Relaxed structures from a DFT study of vanadium on S's site in free-standing monolayer 2H-MoS2

They can include metastable forms and reference structures, such as a clean host or a free molecule. Learned potentials proposed many of the starting structures, and made any amorphous part.

A slab (Mo36S71V, net moment 3 μB), relaxed in HSE06:
108
Lattice="18.902 0 0 -9.451 16.3696 0 0 0 19" pbc="T T F"
S 0.002 1.817 7.674
S 3.205 1.805 7.72
S 1.582 4.614 7.707
S -7.85 15.434 7.735
S 7.825 15.421 7.713
S 6.314 1.828 7.821
S 9.459 1.824 7.842
S 12.607 1.827 7.831
S 15.756 1.833 7.77
S -1.585 4.53 7.773
S 7.89 4.549 7.839
S 11.036 4.548 7.85
S 14.18 4.546 7.837
S 4.745 4.553 7.803
S -3.155 7.264 7.836
S -0.009 7.297 7.799
S 3.159 7.292 7.804
S 6.311 7.278 7.83
S 9.462 7.273 7.849
S -4.73 9.998 7.849
S -1.586 10.007 7.832
S 1.569 10.012 7.819
S 4.725 10.003 7.823
S 7.882 9.998 7.833
S 11.032 9.997 7.846
S -6.312 12.726 7.834
S -3.156 12.727 7.835
S -0.009 12.734 7.83
S 3.137 12.728 7.817
S 6.289 12.714 7.804
S 9.459 12.719 7.813
S -4.708 15.449 7.803
S -1.572 15.462 7.831
S 1.566 15.463 7.827
S 4.698 15.453 7.795
S 12.606 7.27 7.853
Mo 1.585 2.756 9.171
Mo 9.414 16.367 9.188
Mo 3.139 0.014 9.299
Mo 15.758 -0.001 9.304
Mo -1.513 2.679 9.283
Mo 4.714 2.735 9.342
Mo 0.006 5.443 9.305
Mo 3.147 5.454 9.326
Mo 7.871 13.644 9.33
Mo 6.295 0.006 9.366
Mo 9.45 0.001 9.383
Mo 12.603 -0.001 9.366
Mo 7.877 2.73 9.385
Mo 11.038 2.727 9.391
Mo 14.206 2.722 9.368
Mo -3.131 5.43 9.37
Mo 12.614 5.45 9.398
Mo 6.303 5.457 9.374
Mo 9.458 5.455 9.396
Mo -4.719 8.176 9.396
Mo -1.575 8.18 9.371
Mo 1.575 8.184 9.354
Mo 4.725 8.184 9.369
Mo 7.879 8.185 9.386
Mo 11.031 8.183 9.4
Mo -6.305 10.917 9.394
Mo -3.154 10.913 9.388
Mo -0.004 10.913 9.375
Mo 3.147 10.913 9.368
Mo 6.299 10.913 9.37
Mo 9.451 10.916 9.381
Mo -4.736 13.648 9.372
Mo -1.582 13.644 9.38
Mo 1.571 13.642 9.373
Mo 4.722 13.639 9.352
Mo 11.007 13.664 9.356
S 3.034 1.832 10.843
S 1.538 4.473 10.829
S 7.904 15.522 10.831
S 6.274 1.826 10.911
S 9.453 1.817 10.934
S 12.632 1.81 10.923
S 15.853 1.789 10.869
S -1.5 4.461 10.868
S 4.704 4.546 10.894
S 7.869 4.547 10.934
S 11.036 4.541 10.944
S 14.207 4.527 10.93
S -3.128 7.249 10.927
S 0.007 7.243 10.887
S 3.14 7.255 10.898
S 6.293 7.274 10.924
S 9.45 7.276 10.943
S 12.611 7.269 10.947
S -4.724 10.004 10.94
S -1.572 9.996 10.926
S 1.575 9.994 10.914
S 4.722 10.004 10.917
S 7.871 10.011 10.927
S 11.022 10.012 10.941
S -3.162 12.741 10.928
S -0.002 12.732 10.923
S 3.155 12.734 10.912
S 6.306 12.749 10.899
S -6.323 12.761 10.919
S 9.435 12.757 10.903
S -4.761 15.486 10.889
S -1.587 15.466 10.924
S 1.581 15.46 10.922
S 4.749 15.467 10.884
S -7.944 15.584 10.864
V 0.457 1.571 11.326

A slab (Mo36S71V, net moment 5 μB), relaxed in HSE06:
108
Lattice="18.902 0 0 -9.451 16.3696 0 0 0 19" pbc="T T F"
S 0 1.818 7.624
S 3.18 1.815 7.672
S 12.595 1.824 7.749
S 15.724 1.816 7.671
S -1.587 4.572 7.671
S 1.588 4.574 7.671
S 4.733 4.551 7.749
S 14.169 4.552 7.746
S -3.158 7.279 7.749
S 0 7.293 7.731
S 9.451 12.723 7.749
S -7.859 15.436 7.673
S 7.86 15.437 7.672
S -4.71 15.451 7.732
S 4.711 15.451 7.731
S 6.307 1.824 7.751
S 9.451 1.823 7.765
S 7.878 4.549 7.769
S 11.023 4.549 7.768
S 3.159 7.278 7.751
S 6.304 7.276 7.77
S 9.451 7.275 7.775
S 12.598 7.277 7.768
S -4.729 10.002 7.765
S -1.578 10.008 7.754
S 1.578 10.008 7.755
S 4.729 10.001 7.766
S 7.877 10 7.77
S 11.025 10.001 7.769
S -6.302 12.723 7.751
S -3.148 12.728 7.755
S 0 12.732 7.757
S 3.148 12.727 7.755
S 6.302 12.723 7.751
S -1.571 15.46 7.755
S 1.57 15.46 7.754
Mo 0 0.014 9.16
Mo 3.136 0.008 9.241
Mo 15.766 0.008 9.239
Mo -1.563 2.721 9.159
Mo 1.564 2.721 9.157
Mo 0 5.44 9.239
Mo 6.297 0.002 9.294
Mo 9.451 0 9.307
Mo 12.605 0.002 9.291
Mo 4.71 2.726 9.281
Mo 7.872 2.728 9.312
Mo 11.031 2.728 9.31
Mo 14.192 2.726 9.277
Mo -3.141 5.444 9.278
Mo 3.141 5.444 9.28
Mo 6.297 5.454 9.313
Mo 9.451 5.455 9.32
Mo 12.605 5.454 9.31
Mo -4.723 8.181 9.311
Mo -1.575 8.181 9.292
Mo 1.575 8.181 9.293
Mo 4.723 8.181 9.313
Mo 7.875 8.185 9.321
Mo 11.027 8.185 9.32
Mo -6.303 10.917 9.312
Mo -3.151 10.913 9.307
Mo 0 10.911 9.304
Mo 3.151 10.913 9.308
Mo 6.303 10.917 9.313
Mo 9.451 10.917 9.312
Mo -4.729 13.643 9.294
Mo -1.576 13.642 9.304
Mo 1.577 13.642 9.303
Mo 4.729 13.643 9.293
Mo -7.881 13.655 9.281
Mo 7.882 13.655 9.28
S 3.055 1.813 10.785
S 6.276 1.817 10.844
S 12.628 1.817 10.841
S 15.846 1.814 10.783
S -1.524 4.468 10.783
S 1.522 4.467 10.784
S 4.704 4.535 10.839
S 14.198 4.535 10.836
S -0.001 7.243 10.818
S -3.136 7.253 10.842
S 3.136 7.254 10.844
S -1.573 9.995 10.848
S 1.573 9.995 10.849
S -3.156 12.737 10.849
S 3.157 12.738 10.849
S -6.312 12.754 10.844
S 6.312 12.755 10.843
S 9.451 12.756 10.839
S -7.918 15.545 10.786
S -4.753 15.476 10.819
S -1.583 15.463 10.849
S 1.584 15.463 10.848
S 4.753 15.476 10.817
S 7.918 15.545 10.784
S 9.452 1.817 10.857
S 7.87 4.543 10.864
S 11.034 4.543 10.862
S 6.294 7.271 10.864
S 9.451 7.275 10.869
S 12.609 7.271 10.862
S -4.723 10.004 10.857
S 4.724 10.005 10.858
S 7.876 10.011 10.864
S 11.026 10.011 10.864
S 0 12.732 10.85
V 0.013 1.823 11.376

A slab (Mo36S71V, charge -1, net moment 2 μB), relaxed in r2SCAN+rVV10:
108
Lattice="19.0338 0 0 -9.5169 16.4837 0 0 0 19" pbc="T T F"
S 0.002 1.84 7.755
S 3.233 1.814 7.819
S 15.807 1.814 7.824
S -1.588 4.618 7.839
S 1.59 4.627 7.831
S -7.874 15.54 7.816
S 7.871 15.535 7.811
S 6.365 1.833 7.92
S 9.519 1.832 7.943
S 12.673 1.833 7.921
S 4.771 4.586 7.913
S 7.938 4.582 7.946
S 11.102 4.582 7.948
S 14.269 4.585 7.919
S -3.177 7.332 7.933
S -0.001 7.349 7.911
S 3.179 7.337 7.925
S 6.35 7.332 7.947
S -1.588 10.077 7.942
S 1.586 10.077 7.939
S 4.759 10.072 7.946
S 7.933 10.075 7.949
S -6.341 12.812 7.93
S -3.165 12.81 7.939
S -0.002 12.815 7.942
S 3.161 12.81 7.934
S 6.338 12.808 7.921
S 9.52 12.819 7.918
S -4.718 15.548 7.895
S 4.716 15.547 7.891
S -1.574 15.561 7.934
S 1.573 15.561 7.932
S 9.52 7.33 7.957
S 12.689 7.331 7.953
S -4.759 10.073 7.953
S 11.106 10.075 7.953
Mo -0.004 0.012 9.275
Mo 1.604 2.73 9.302
Mo 17.44 2.721 9.312
Mo 3.188 0.009 9.4
Mo 15.846 0.003 9.397
Mo 4.752 2.742 9.447
Mo 0.003 5.482 9.419
Mo 3.163 5.482 9.449
Mo 7.93 13.758 9.446
Mo 7.931 2.746 9.496
Mo 11.107 2.745 9.497
Mo 14.286 2.739 9.451
Mo -3.157 5.478 9.457
Mo 6.342 5.493 9.492
Mo 9.519 5.495 9.508
Mo 12.696 5.492 9.497
Mo -4.753 8.238 9.505
Mo -1.584 8.238 9.486
Mo 1.586 8.238 9.482
Mo 4.755 8.239 9.498
Mo 7.931 8.246 9.508
Mo 11.106 8.246 9.512
Mo -6.345 10.998 9.504
Mo -3.17 10.988 9.503
Mo 0 10.986 9.499
Mo 3.17 10.987 9.498
Mo 6.344 10.996 9.497
Mo 9.518 11.003 9.497
Mo -4.755 13.739 9.479
Mo -1.585 13.734 9.496
Mo 1.584 13.733 9.494
Mo 4.753 13.736 9.472
Mo -7.934 13.766 9.454
Mo -3.166 16.482 9.474
Mo 0 16.481 9.495
Mo 3.166 16.48 9.472
S -7.981 15.702 10.948
S 7.974 15.683 10.937
S 3.072 1.827 10.956
S 6.318 1.83 11.03
S 12.719 1.826 11.03
S 15.963 1.818 10.959
S -1.527 4.467 10.961
S 1.54 4.473 10.952
S 4.733 4.561 11.017
S 14.305 4.557 11.023
S -3.153 7.293 11.039
S 0.003 7.286 11.014
S 3.158 7.295 11.033
S -3.179 12.828 11.05
S 3.178 12.826 11.045
S -6.361 12.859 11.035
S 6.358 12.854 11.028
S 9.514 12.868 11.02
S -4.781 15.588 11.005
S -1.593 15.57 11.046
S 1.593 15.569 11.045
S 4.78 15.583 11.001
S 9.518 1.829 11.052
S 7.923 4.575 11.054
S 11.113 4.573 11.056
S 6.337 7.321 11.055
S 9.517 7.328 11.065
S 12.698 7.32 11.061
S -4.757 10.075 11.06
S -1.583 10.062 11.053
S 1.586 10.061 11.05
S 4.757 10.074 11.054
S 7.932 10.089 11.056
S 11.101 10.09 11.06
S 0 12.819 11.053
V 0.019 1.68 11.245

A slab (Mo36S71V, charge -1, net moment 4 μB), relaxed in r2SCAN+rVV10:
108
Lattice="19.0338 0 0 -9.5169 16.4837 0 0 0 19" pbc="T T F"
S -0.004 1.825 7.684
S 3.252 1.787 7.701
S 1.592 4.67 7.698
S 6.369 1.828 7.827
S 12.683 1.829 7.842
S 15.831 1.816 7.761
S -1.599 4.582 7.764
S 4.776 4.586 7.808
S 14.273 4.576 7.842
S -3.179 7.322 7.846
S 3.185 7.347 7.825
S -0.008 7.356 7.81
S 1.584 10.081 7.844
S -6.348 12.811 7.846
S 3.163 12.812 7.847
S 6.341 12.81 7.84
S 9.517 12.813 7.84
S -7.931 15.548 7.763
S -4.736 15.542 7.812
S 4.731 15.549 7.816
S 7.902 15.541 7.759
S -1.579 15.559 7.846
S 1.577 15.561 7.848
S 9.523 1.828 7.856
S 7.943 4.578 7.855
S 11.107 4.576 7.864
S 6.353 7.332 7.854
S 9.523 7.325 7.87
S 12.691 7.323 7.869
S -4.762 10.068 7.867
S -1.593 10.077 7.852
S 4.761 10.076 7.854
S 7.934 10.072 7.863
S 11.105 10.069 7.868
S -3.17 12.809 7.852
S -0.004 12.816 7.853
Mo 1.632 2.777 9.133
Mo 3.162 0.001 9.313
Mo 18.998 0.03 9.261
Mo 4.752 2.74 9.344
Mo 17.465 2.695 9.264
Mo 0.002 5.483 9.312
Mo 3.166 5.491 9.343
Mo 6.344 16.478 9.335
Mo 7.931 2.742 9.405
Mo 11.11 2.74 9.413
Mo 14.294 2.734 9.377
Mo -3.154 5.472 9.377
Mo 6.343 5.49 9.395
Mo 9.521 5.49 9.42
Mo 12.698 5.485 9.415
Mo -4.752 8.233 9.419
Mo -1.586 8.236 9.393
Mo 1.585 8.239 9.382
Mo 4.757 8.24 9.404
Mo 7.932 8.242 9.419
Mo 11.107 8.24 9.427
Mo -6.346 10.993 9.419
Mo -3.173 10.986 9.416
Mo -0.002 10.985 9.407
Mo 3.169 10.987 9.407
Mo 6.345 10.993 9.411
Mo 9.517 10.995 9.414
Mo -4.761 13.735 9.394
Mo -1.589 13.732 9.408
Mo 1.583 13.732 9.406
Mo 4.754 13.733 9.391
Mo -7.939 13.757 9.375
Mo 7.93 13.752 9.375
Mo -3.175 16.48 9.384
Mo -0.002 16.478 9.408
Mo 3.17 16.477 9.392
S 3.04 1.839 10.833
S 1.53 4.462 10.835
S 6.31 1.83 10.935
S 15.959 1.807 10.891
S -1.512 4.462 10.88
S 4.729 4.56 10.913
S 14.31 4.555 10.946
S 0.004 7.282 10.914
S 3.156 7.295 10.934
S 6.354 12.844 10.949
S 9.516 12.855 10.944
S -4.794 15.589 10.915
S 4.778 15.575 10.927
S -7.996 15.682 10.88
S 7.961 15.654 10.891
S 9.515 1.825 10.965
S 12.718 1.822 10.95
S 7.919 4.571 10.962
S 11.113 4.568 10.972
S -3.149 7.292 10.954
S 6.335 7.316 10.962
S 9.516 7.322 10.978
S 12.7 7.315 10.976
S -4.756 10.071 10.973
S -1.583 10.059 10.962
S 1.584 10.057 10.955
S 4.755 10.071 10.963
S 7.929 10.081 10.971
S 11.102 10.082 10.976
S -3.181 12.825 10.963
S -0.002 12.817 10.964
S 3.175 12.821 10.958
S -6.361 12.852 10.954
S -1.6 15.57 10.957
S 1.59 15.565 10.959
V 0.344 2.02 11.316

A slab (Mo36S71V, charge -1, net moment 2 μB), relaxed in HSE06:
108
Lattice="18.902 0 0 -9.451 16.3696 0 0 0 19" pbc="T T F"
S 0.002 1.823 7.739
S 3.211 1.799 7.789
S 15.699 1.799 7.796
S -1.576 4.583 7.813
S 1.582 4.603 7.795
S -7.83 15.435 7.795
S 7.817 15.422 7.782
S 6.321 1.818 7.884
S 9.453 1.819 7.906
S 12.586 1.82 7.886
S 7.887 4.55 7.906
S 4.741 4.555 7.873
S 11.029 4.55 7.913
S 14.174 4.553 7.891
S -3.155 7.277 7.904
S -0.004 7.299 7.877
S 3.157 7.291 7.883
S 6.309 7.281 7.905
S 9.458 7.279 7.92
S 12.604 7.278 7.921
S -4.728 10.002 7.923
S -1.582 10.007 7.909
S 1.57 10.009 7.899
S 4.725 10.003 7.903
S 7.881 10.004 7.91
S 11.031 10.004 7.919
S -6.301 12.726 7.903
S -3.149 12.723 7.908
S -0.007 12.727 7.906
S 3.135 12.721 7.893
S 6.29 12.716 7.88
S 9.457 12.728 7.886
S -4.696 15.442 7.87
S 4.684 15.439 7.856
S -1.568 15.453 7.899
S 1.559 15.453 7.894
Mo 18.885 -0.001 9.249
Mo 1.6 2.728 9.261
Mo 17.319 2.702 9.281
Mo 3.158 0.012 9.369
Mo 6.304 -0.001 9.434
Mo 4.723 2.726 9.403
Mo 7.877 2.727 9.449
Mo 14.185 2.718 9.412
Mo -3.133 5.438 9.424
Mo 0.007 5.448 9.379
Mo 3.147 5.453 9.401
Mo 6.302 5.456 9.442
Mo -1.574 8.181 9.446
Mo 1.575 8.184 9.434
Mo 4.724 8.184 9.447
Mo 3.146 10.911 9.448
Mo 6.299 10.916 9.448
Mo -4.726 13.644 9.443
Mo 1.57 13.638 9.447
Mo 4.717 13.637 9.425
Mo -7.883 13.67 9.421
Mo 7.87 13.652 9.403
Mo 3.142 16.364 9.428
Mo 6.285 16.365 9.359
Mo 11.03 2.725 9.452
Mo 9.455 5.456 9.462
Mo 12.609 5.453 9.457
Mo -4.72 8.18 9.467
Mo 7.878 8.188 9.46
Mo 11.03 8.187 9.469
Mo -6.302 10.921 9.466
Mo -3.15 10.912 9.464
Mo -0.002 10.91 9.454
Mo 9.452 10.923 9.454
Mo -1.577 13.639 9.454
Mo -0.002 16.366 9.45
S 3.062 1.826 10.907
S 15.838 1.798 10.911
S -1.509 4.44 10.922
S 1.544 4.461 10.902
S 4.741 15.469 10.949
S 7.905 15.546 10.892
S -7.933 15.589 10.914
S 6.276 1.821 10.977
S 9.451 1.816 10.998
S 12.626 1.811 10.979
S 4.705 4.535 10.96
S 7.869 4.544 10.999
S 11.035 4.54 11.005
S 14.205 4.523 10.977
S -3.131 7.244 10.994
S 0.006 7.24 10.964
S 3.14 7.25 10.976
S 6.294 7.271 10.997
S 9.45 7.276 11.011
S 12.609 7.267 11.013
S -4.725 10.005 11.013
S -1.572 9.993 11.004
S 1.575 9.993 10.995
S 4.723 10.004 10.995
S 7.874 10.016 11.001
S 11.022 10.016 11.011
S -3.157 12.739 11.003
S -0.001 12.73 11
S 3.154 12.734 10.989
S -6.319 12.767 10.991
S 6.307 12.757 10.973
S 9.442 12.771 10.971
S -4.75 15.482 10.96
S -1.583 15.464 10.995
S 1.58 15.46 10.991
V 0.041 1.719 11.261

A slab (Mo36S71V, charge -1, net moment 4 μB), relaxed in HSE06:
108
Lattice="18.902 0 0 -9.451 16.3696 0 0 0 19" pbc="T T F"
S -0.002 1.818 7.686
S 3.226 1.784 7.699
S 15.716 1.805 7.736
S -1.584 4.561 7.745
S 1.583 4.631 7.699
S -7.867 15.445 7.743
S 7.845 15.434 7.734
S 6.325 1.818 7.804
S 9.457 1.819 7.828
S 12.593 1.819 7.814
S 11.031 4.549 7.835
S 14.175 4.549 7.816
S 4.744 4.558 7.792
S 7.888 4.55 7.828
S -3.155 7.276 7.821
S -0.005 7.302 7.794
S 3.162 7.297 7.804
S 6.31 7.284 7.828
S 9.458 7.279 7.842
S 12.604 7.277 7.841
S -4.727 10.002 7.84
S -1.58 10.01 7.827
S 1.573 10.012 7.82
S 4.728 10.008 7.828
S 7.88 10.006 7.835
S 11.029 10.004 7.84
S -6.302 12.727 7.821
S -3.148 12.724 7.827
S -0.004 12.729 7.826
S 3.141 12.725 7.819
S 6.296 12.724 7.813
S 9.452 12.729 7.815
S -4.705 15.442 7.793
S 4.697 15.444 7.789
S -1.568 15.454 7.82
S 1.565 15.455 7.82
Mo 1.624 2.757 9.143
Mo 18.866 0.018 9.23
Mo 17.327 2.688 9.233
Mo 3.145 0.007 9.293
Mo 4.726 2.727 9.32
Mo 14.19 2.718 9.342
Mo -3.135 5.441 9.346
Mo 0.004 5.449 9.294
Mo 3.149 5.458 9.321
Mo -7.882 13.662 9.344
Mo 7.874 13.657 9.341
Mo 6.295 16.366 9.302
Mo 6.301 0 9.353
Mo 7.879 2.727 9.371
Mo 11.032 2.725 9.376
Mo 6.303 5.458 9.364
Mo 9.456 5.457 9.384
Mo 12.61 5.452 9.379
Mo -4.719 8.18 9.384
Mo -1.574 8.183 9.363
Mo 1.575 8.186 9.354
Mo 4.726 8.188 9.371
Mo 7.879 8.189 9.384
Mo 11.031 8.187 9.39
Mo -6.301 10.921 9.384
Mo -3.15 10.913 9.381
Mo -0.002 10.912 9.374
Mo 3.148 10.913 9.372
Mo 6.301 10.919 9.375
Mo 9.452 10.922 9.378
Mo -4.726 13.643 9.362
Mo -1.577 13.64 9.374
Mo 1.572 13.639 9.371
Mo 4.72 13.64 9.356
Mo -0.001 16.367 9.372
Mo 3.147 16.366 9.356
S 3.052 1.83 10.814
S -1.516 4.449 10.846
S 1.536 4.457 10.815
S -7.933 15.561 10.844
S 6.276 1.82 10.897
S 9.452 1.816 10.921
S 12.627 1.812 10.907
S 15.835 1.797 10.853
S 4.706 4.536 10.879
S 7.869 4.544 10.92
S 11.036 4.541 10.928
S 14.205 4.527 10.903
S -3.13 7.248 10.913
S 0.004 7.241 10.88
S 3.14 7.254 10.897
S 6.295 7.271 10.92
S 9.452 7.276 10.934
S 12.611 7.269 10.933
S -4.723 10.005 10.93
S -1.572 9.995 10.922
S 1.574 9.993 10.915
S 4.724 10.006 10.921
S 7.876 10.015 10.927
S 11.026 10.015 10.932
S -3.157 12.739 10.921
S -0.001 12.731 10.921
S 3.153 12.735 10.915
S -6.314 12.763 10.912
S 6.308 12.757 10.906
S 9.448 12.766 10.902
S -4.754 15.481 10.879
S -1.585 15.464 10.915
S 1.579 15.46 10.915
S 4.742 15.469 10.883
S 7.899 15.541 10.852
V 0.256 1.957 11.314

A slab (Mo36S71V, charge -2, net moment 3 μB), relaxed in r2SCAN+rVV10:
108
Lattice="19.0338 0 0 -9.5169 16.4837 0 0 0 19" pbc="T T F"
S 0 1.83 7.759
S 3.231 1.802 7.807
S 15.811 1.805 7.814
S -1.592 4.638 7.812
S 1.589 4.64 7.809
S -7.883 15.534 7.813
S 7.882 15.533 7.812
S 6.363 1.829 7.912
S 9.518 1.829 7.937
S 12.674 1.829 7.913
S 4.766 4.582 7.903
S 7.934 4.578 7.939
S 11.1 4.578 7.939
S 14.268 4.583 7.904
S -3.18 7.341 7.913
S 3.179 7.341 7.913
S 6.346 7.329 7.939
S 9.517 7.325 7.949
S 12.688 7.329 7.939
S -0.001 7.371 7.883
S -4.757 10.074 7.937
S -1.587 10.087 7.925
S 1.587 10.086 7.925
S 4.757 10.074 7.937
S 7.929 10.07 7.939
S 11.105 10.07 7.94
S -6.335 12.806 7.914
S -3.161 12.813 7.926
S 0 12.82 7.931
S 3.162 12.813 7.925
S 6.335 12.806 7.913
S 9.518 12.811 7.904
S -4.719 15.544 7.883
S 4.721 15.545 7.884
S -1.574 15.561 7.925
S 1.575 15.561 7.926
Mo 1.599 2.749 9.28
Mo -1.59 2.754 9.29
Mo 9.515 16.475 9.289
Mo 4.748 2.735 9.435
Mo 14.289 2.737 9.436
Mo -3.158 5.489 9.436
Mo -0.003 5.509 9.393
Mo 3.157 5.488 9.435
Mo -7.928 13.752 9.437
Mo 7.928 13.751 9.436
Mo -6.332 16.477 9.393
Mo 6.335 16.475 9.395
Mo 7.928 2.742 9.488
Mo 11.107 2.742 9.488
Mo 6.338 5.49 9.482
Mo 9.517 5.491 9.499
Mo 12.695 5.49 9.483
Mo -4.753 8.241 9.489
Mo -1.584 8.248 9.465
Mo 1.583 8.248 9.465
Mo 4.753 8.241 9.488
Mo 7.928 8.243 9.499
Mo 11.105 8.242 9.5
Mo -6.342 10.994 9.489
Mo -3.168 10.991 9.489
Mo 0 10.991 9.486
Mo 3.169 10.991 9.489
Mo 6.342 10.993 9.489
Mo 9.517 10.996 9.483
Mo -4.751 13.735 9.466
Mo -1.584 13.735 9.486
Mo 1.584 13.735 9.486
Mo 4.752 13.735 9.466
Mo -3.168 16.477 9.465
Mo 0.001 16.479 9.489
Mo 3.169 16.477 9.466
S 3.052 1.823 10.935
S 15.985 1.824 10.936
S -1.519 4.478 10.939
S 1.518 4.475 10.933
S -7.985 15.677 10.938
S 7.986 15.674 10.938
S 6.311 1.825 11.02
S 9.518 1.827 11.044
S 12.725 1.826 11.021
S 4.722 4.557 11.003
S 7.918 4.572 11.045
S 11.115 4.572 11.045
S 14.311 4.558 11.005
S -3.15 7.299 11.021
S 0 7.299 10.996
S 3.15 7.298 11.02
S 6.333 7.318 11.045
S 12.701 7.318 11.046
S -4.755 10.075 11.045
S -1.583 10.065 11.038
S 1.583 10.065 11.038
S 4.755 10.075 11.045
S 7.931 10.086 11.046
S 11.103 10.086 11.046
S -3.177 12.826 11.038
S 0 12.82 11.044
S 3.178 12.826 11.038
S -6.357 12.853 11.021
S 6.357 12.852 11.021
S 9.517 12.861 11.005
S -4.782 15.581 10.996
S -1.594 15.569 11.038
S 1.595 15.569 11.038
S 4.782 15.581 10.997
S 9.517 7.325 11.054
V 0.016 1.843 11.241

A slab (Mo36S71V, charge -2, net moment 1 μB), relaxed in r2SCAN+rVV10:
108
Lattice="19.0338 0 0 -9.5169 16.4837 0 0 0 19" pbc="T T F"
S 0.006 1.841 7.76
S 3.237 1.815 7.831
S 15.807 1.813 7.831
S -1.584 4.62 7.849
S 1.595 4.627 7.843
S -7.871 15.54 7.829
S 7.873 15.532 7.822
S 6.367 1.833 7.941
S 12.677 1.833 7.941
S 4.775 4.585 7.932
S 14.273 4.584 7.94
S 0.003 7.348 7.93
S 3.184 7.337 7.943
S 6.34 12.806 7.939
S 9.524 12.817 7.934
S -4.716 15.547 7.914
S 4.719 15.545 7.908
S 9.522 1.832 7.966
S 7.943 4.582 7.968
S 11.105 4.582 7.971
S -3.175 7.331 7.953
S 6.353 7.331 7.97
S 9.524 7.329 7.982
S 12.694 7.33 7.976
S -4.756 10.07 7.977
S -1.585 10.076 7.965
S 1.588 10.077 7.961
S 4.763 10.069 7.968
S 7.938 10.074 7.972
S 11.109 10.074 7.976
S -6.338 12.812 7.951
S -3.163 12.81 7.962
S 0.001 12.813 7.965
S 3.165 12.809 7.955
S -1.57 15.561 7.957
S 1.574 15.561 7.954
Mo -0.004 0.016 9.28
Mo 1.606 2.729 9.311
Mo 17.442 2.719 9.317
Mo 3.189 0.014 9.413
Mo 15.851 0.007 9.407
Mo 0.008 5.478 9.431
Mo 9.52 -0.001 9.516
Mo 4.751 2.74 9.463
Mo 7.932 2.746 9.516
Mo 11.113 2.745 9.516
Mo 14.295 2.735 9.465
Mo -3.149 5.475 9.473
Mo 3.164 5.482 9.463
Mo 6.346 5.491 9.511
Mo 9.523 5.494 9.529
Mo 12.701 5.489 9.517
Mo -4.748 8.234 9.526
Mo -1.582 8.233 9.504
Mo 1.591 8.234 9.5
Mo 4.758 8.236 9.517
Mo 7.935 8.246 9.529
Mo 11.11 8.245 9.533
Mo -6.341 10.999 9.525
Mo -3.168 10.987 9.524
Mo 0.003 10.984 9.519
Mo 3.174 10.986 9.517
Mo 6.348 10.996 9.516
Mo 9.522 11.006 9.515
Mo -4.755 13.74 9.497
Mo -1.583 13.734 9.517
Mo 1.588 13.733 9.513
Mo 4.759 13.736 9.488
Mo -7.933 13.768 9.469
Mo 7.935 13.758 9.459
Mo -3.167 16.482 9.493
Mo 3.172 16.48 9.489
S 7.98 15.686 10.944
S 3.071 1.828 10.969
S 6.316 1.831 11.045
S 12.727 1.826 11.045
S 15.972 1.817 10.969
S -1.518 4.459 10.972
S 1.543 4.47 10.964
S 4.733 4.559 11.031
S 14.313 4.553 11.037
S 0.007 7.28 11.028
S 3.162 7.292 11.049
S 6.363 12.856 11.042
S 9.517 12.871 11.034
S -4.783 15.589 11.02
S 4.788 15.583 11.013
S -7.985 15.709 10.956
S 9.522 1.829 11.069
S 7.926 4.575 11.073
S 11.117 4.573 11.075
S -3.149 7.288 11.056
S 6.339 7.319 11.072
S 9.521 7.327 11.084
S 12.704 7.318 11.079
S -4.754 10.072 11.078
S -1.579 10.059 11.071
S 1.589 10.059 11.067
S 4.761 10.072 11.07
S 7.936 10.091 11.073
S 11.103 10.091 11.078
S -3.179 12.829 11.067
S 0.004 12.817 11.07
S 3.185 12.826 11.06
S -6.361 12.862 11.05
S -1.59 15.572 11.063
S 1.598 15.57 11.061
V 0.009 1.683 11.24
